Relaxed point defects in HfTi2N3 (Immm)

Each is one defect in a periodic cell, named by the atoms that it adds and removes. Nearby atoms may have rearranged, and its site needn't be the most stable one. Unless it was free, the lattice is the bulk crystal's, which may come from another functional.

One interstitial H atom (HHf8N24Ti16), relaxed in r2SCAN with the lattice free:
49
Lattice="12.3498 0 0 -18.5248 0 -4.3513 -18.5248 9.2315 0" pbc="T T T"
N -16.979 1.555 -4.341
N -10.804 1.651 -4.276
Ti -21.602 3.038 -4.343
Ti -18.524 3.025 -4.343
Ti -15.434 3.025 -4.343
Ti -12.357 3.038 -4.343
N -26.242 4.601 -4.344
N -23.154 4.608 -4.34
N -20.067 4.601 -4.344
N -16.979 4.594 -4.34
Ti -27.776 6.164 -4.343
Ti -24.699 6.177 -4.343
Ti -21.609 6.177 -4.343
Ti -18.532 6.164 -4.343
N -29.329 7.551 -4.276
N -23.154 7.647 -4.341
Ti -4.629 1.514 -2.158
Ti -10.804 1.58 -2.167
Ti -7.732 1.572 -2.189
Ti -1.527 1.572 -2.189
N -12.347 3.039 -2.165
N -9.262 3.039 -2.165
N -6.167 3.015 -2.169
N -3.092 3.015 -2.169
Hf -16.979 4.597 -2.163
Hf -13.892 4.601 -2.166
Hf -10.804 4.604 -2.163
Hf -7.717 4.601 -2.166
N -21.617 6.186 -2.169
N -18.522 6.162 -2.165
N -15.437 6.162 -2.165
N -12.342 6.186 -2.169
Ti -20.051 7.63 -2.189
Ti -16.979 7.622 -2.167
Ti -13.907 7.63 -2.189
Ti -23.154 7.688 -2.158
N -27.811 9.217 -2.193
N -24.864 9.217 -2.234
N -21.444 9.217 -2.234
N -18.498 9.217 -2.193
H -23.154 9.217 -1.216
N -1.558 1.551 -0.01
N 4.649 1.551 -0.01
N -13.876 7.65 -0.01
N -7.733 7.65 -0.01
Hf -18.533 9.217 -0.011
Hf -15.426 9.217 -0.011
Hf -12.321 9.217 -0.02
Hf -9.287 9.217 -0.02
